Relaxed surfaces of SrTiSi4N7 (P63mc)

Miller indices refer to the conventional cell with roughly a = 5.9 Å, c = 9.6 Å. A slab's termination, or an adsorbate's site, needn't be the most stable one. Unless it was free, the lattice is the bulk crystal's, which may come from another functional.

A (0001) slab (28 N, 16 Si, 4 Sr and 4 Ti atoms, net moment 4 μB), relaxed in r2SCAN with the first 26 atoms held:
52
Lattice="5.8702 0 0 -2.9351 5.0837 0 0 0 33.7141" pbc="T T F"
Si 0 0 12.426
N 1.395 0.806 12.981
N 4.475 0.806 12.981
Sr 0 3.389 12.99
N 2.935 3.472 12.981
Si 1.537 0.887 14.694
Si 4.333 0.887 14.694
Si 2.935 3.309 14.694
N 2.935 0.064 15.248
N 1.523 2.51 15.248
N 4.347 2.51 15.248
N 0 0 15.341
Ti 0 3.389 16.563
Si 0 0 17.152
N 0 1.611 17.707
Sr 2.935 1.695 17.716
N -1.54 4.278 17.707
N 1.54 4.278 17.707
Si 0 1.774 19.42
Si -1.398 4.196 19.42
Si 1.398 4.196 19.42
N -1.412 2.574 19.974
N 1.412 2.574 19.974
N 0 5.02 19.974
N 0 0 20.067
Ti 2.935 1.695 21.288
Si 0 0 8.039
N 0 1.627 8.258
Sr 2.935 1.695 8.301
N -1.526 4.27 8.258
N 1.526 4.27 8.258
Si 0 1.782 9.941
Si -1.391 4.192 9.941
Si 1.391 4.192 9.941
N 0 0 10.645
N -1.413 2.573 10.55
N 1.413 2.573 10.55
N 0 5.021 10.55
Ti 2.935 1.695 11.788
Si 0 0 21.904
Sr 0 3.389 22.28
N 1.41 0.814 22.443
N 4.46 0.814 22.443
N 2.935 3.455 22.443
Si 1.476 0.852 24.182
Si 4.395 0.852 24.182
Si 2.935 3.38 24.182
N 0 0 24.727
N 2.935 0.071 24.712
N 1.529 2.506 24.712
N 4.341 2.506 24.712
Ti 0 3.389 25.516

A (10-10) slab (42 N, 24 Si, 6 Sr and 6 Ti atoms, net moment 2 μB), relaxed in r2SCAN:
78
Lattice="5.8702 0 0 0 9.4515 0 0 0 30.6511" pbc="T T F"
N 0 9.239 7.861
N 2.935 9.398 7.923
Si 0 6.246 8.177
Si 1.467 8.826 8.49
Si 4.404 8.826 8.49
N 1.452 7.001 8.698
N 4.418 7.001 8.698
Sr 2.935 2.151 9.238
N 0 2.523 9.516
Si 0 4.225 9.503
Ti 2.935 6.102 9.645
N 1.491 4.706 10.324
N 4.379 4.706 10.324
N 1.498 9.408 10.288
N 4.373 9.408 10.288
Ti 0 1.246 10.829
Si 2.935 8.914 11.039
Sr 0 7.241 11.138
N 2.935 7.18 11.251
Si 1.418 4.081 11.908
Si 4.452 4.081 11.908
N 1.519 2.38 12.039
N 4.352 2.38 12.039
N 0 4.669 12.728
N 2.935 0.026 12.844
Si 2.935 1.838 12.809
N 2.935 4.748 12.822
Si 2.935 6.56 12.854
N 0 9.387 12.907
N 1.526 7.113 13.631
N 4.345 7.113 13.631
Si 1.402 8.835 13.689
Si 4.468 8.835 13.689
Sr 0 2.343 14.4
N 2.935 2.377 14.453
Ti 0 5.896 14.47
Si 2.935 4.1 14.551
N 1.505 4.656 15.326
N 4.365 4.656 15.326
N 1.43 9.381 15.325
N 4.44 9.381 15.325
Si 0 8.826 16.1
Ti 2.935 1.17 16.181
N 0 7.103 16.199
Sr 2.935 7.069 16.251
N 1.409 2.387 17.02
N 4.461 2.387 17.02
Si 1.533 4.109 16.962
Si 4.337 4.109 16.962
N 2.935 4.661 17.744
N 0 0.023 17.829
Si 0 1.834 17.797
N 0 4.752 17.807
Si 0 6.563 17.842
N 2.935 9.394 17.924
N 1.417 7.106 18.612
N 4.454 7.106 18.612
Si 1.517 8.807 18.744
Si 4.353 8.807 18.744
N 0 2.454 19.4
Sr 2.935 2.515 19.513
Si 0 4.188 19.612
Ti 2.935 5.972 19.822
N 1.444 9.431 20.328
N 4.426 9.431 20.328
N 1.438 4.682 20.364
N 4.433 4.682 20.364
Ti 0 1.376 21.006
N 2.935 7.249 21.135
Si 2.935 8.951 21.148
Sr 0 6.877 21.413
N 1.483 2.276 21.953
N 4.387 2.276 21.953
Si 1.469 4.1 22.161
Si 4.402 4.1 22.161
Si 2.935 1.52 22.474
N 0 4.672 22.728
N 2.935 4.513 22.79

A (10-11) slab (42 N, 24 Si, 6 Sr and 6 Ti atoms, net moment 2 μB), relaxed in r2SCAN with the first 33 atoms held:
78
Lattice="5.8702 0 0 2.9351 10.732 0 0 0 29.2102" pbc="T T F"
N 5.87 1.714 12.077
N 4.347 7.065 12.105
N 7.393 7.065 12.105
N 2.935 1.766 12.177
Si 2.935 6.199 12.547
N 5.87 9.656 12.478
Sr 2.935 9.624 12.556
Si 2.935 3.36 13.035
Si 2.935 0.356 13.434
Ti 5.87 7.806 13.502
N 1.54 3.468 14.008
N 4.33 3.468 14.008
Ti 5.87 2.039 14.248
N 1.523 0.465 14.4
N 4.347 0.465 14.4
N 5.87 5.816 14.428
N 2.935 5.928 14.416
N 4.33 8.393 14.827
N 7.41 8.393 14.827
Si 1.398 4.938 14.891
Si 4.472 4.938 14.891
Si 2.935 7.522 15.273
Si 4.472 9.94 15.567
Si 7.268 9.94 15.567
Sr 2.935 2.252 16.287
N 5.87 2.205 16.356
N 1.412 4.657 16.582
N 4.458 4.657 16.582
N 5.87 10.038 16.554
N 2.935 10.089 16.654
Si 5.87 3.79 17.024
N 2.935 7.248 16.956
Sr 5.87 7.216 17.033
N 5.87 4.035 7.795
N 5.87 1.101 8.39
Si 5.87 2.738 8.832
Si 5.87 5.316 8.783
Ti 2.935 10.314 9.253
N 4.455 5.819 9.571
N 7.285 5.819 9.571
Ti 2.935 4.274 9.914
N 2.935 8.237 9.923
N 1.44 2.929 9.976
N 4.43 2.929 9.976
N 5.87 8.268 10.048
Si 4.371 7.37 10.349
Si 7.369 7.37 10.349
N 1.51 0.019 10.454
N 4.36 0.019 10.454
Si 5.87 9.837 10.769
Si 1.413 1.618 11.076
Si 4.458 1.618 11.076
Sr 5.87 4.663 11.821
N 2.935 4.607 11.866
Si 5.87 0.953 17.514
Si 2.935 8.696 17.892
Ti 2.935 5.4 17.996
N 1.407 1.066 18.48
N 4.463 1.066 18.48
N 2.935 3.45 18.846
N 5.87 3.538 18.848
N 4.36 8.825 18.831
N 7.38 8.825 18.831
Ti 5.87 10.288 18.837
N 4.429 5.99 19.221
N 7.311 5.99 19.221
Si 1.497 2.575 19.339
Si 4.373 2.575 19.339
Si 5.87 5.183 19.898
Si 4.411 7.569 20.066
Si 7.329 7.569 20.066
N 5.87 10.544 20.731
Sr 2.935 10.598 20.679
N 1.528 2.303 21.021
N 4.342 2.303 21.021
N 2.935 7.646 20.988
Si 2.935 1.417 21.13
Sr 2.935 4.799 21.254

A (10-12) slab (42 N, 24 Si, 6 Sr and 6 Ti atoms, net moment 4 μB), relaxed in r2SCAN with the first 26 atoms held:
78
Lattice="5.8702 0 0 0 13.8819 0 0 0 25.3285" pbc="T T F"
N 0 12.453 11.212
Sr 2.935 12.52 11.161
Si 0 7.922 11.31
N 1.54 4.922 11.76
N 4.33 4.922 11.76
Si 2.935 3.954 11.902
Si 0 10.895 11.902
N 1.412 0.82 12.217
N 4.458 0.82 12.217
N 1.412 7.714 12.26
N 4.458 7.714 12.26
Si 0 13.739 12.355
Ti 2.935 9.252 12.624
N 1.395 10.683 12.857
N 4.475 10.683 12.857
Si 1.398 6.148 12.959
Si 4.472 6.148 12.959
N 2.935 3.152 13.406
Sr 0 3.097 13.469
Ti 2.935 1.07 13.778
N 0 5.922 13.926
N 2.935 5.938 14.037
N 2.935 12.77 14.013
N 0 12.879 14.037
Si 1.537 11.789 14.167
Si 4.333 11.789 14.167
N 2.935 2.145 7.742
Sr 0 2.539 7.79
Si 2.935 12.094 7.949
N 1.464 8.599 8.39
N 4.407 8.599 8.39
Si 2.935 0.606 8.455
Si 0 7.925 8.649
Si 2.935 3.517 8.783
N 1.507 11.543 8.838
N 4.363 11.543 8.838
N 1.474 4.38 8.853
N 4.396 4.38 8.853
Ti 0 12.841 9.319
N 1.461 0.47 9.43
N 4.409 0.47 9.43
Si 1.56 9.897 9.441
Si 4.31 9.897 9.441
Sr 2.935 6.678 9.663
Ti 0 4.719 10.002
N 0 6.835 9.957
N 2.935 9.801 10.493
N 0 2.615 10.591
N 2.935 2.65 10.627
N 0 9.69 10.59
Si 1.413 1.654 10.711
Si 4.457 1.654 10.711
Sr 0 8.734 14.546
N 2.935 8.696 14.636
Si 2.935 4.238 14.772
N 1.509 1.202 15.175
N 4.361 1.202 15.175
Si 2.935 7.14 15.424
N 1.464 4.079 15.658
N 4.406 4.079 15.658
N 1.546 10.925 15.662
N 4.324 10.925 15.662
Si 0 0.569 15.815
Ti 0 5.519 15.817
Si 2.935 9.918 15.862
N 1.442 6.975 16.296
N 4.429 6.975 16.296
Si 1.527 2.512 16.478
Si 4.343 2.512 16.478
Ti 0 11.225 16.835
Sr 2.935 13.543 16.836
N 0 13.049 16.851
N 0 2.016 17.049
N 2.935 2.233 17.341
N 2.935 9.099 17.393
N 0 9.16 17.49
Si 1.425 8.155 17.612
Si 4.446 8.155 17.612
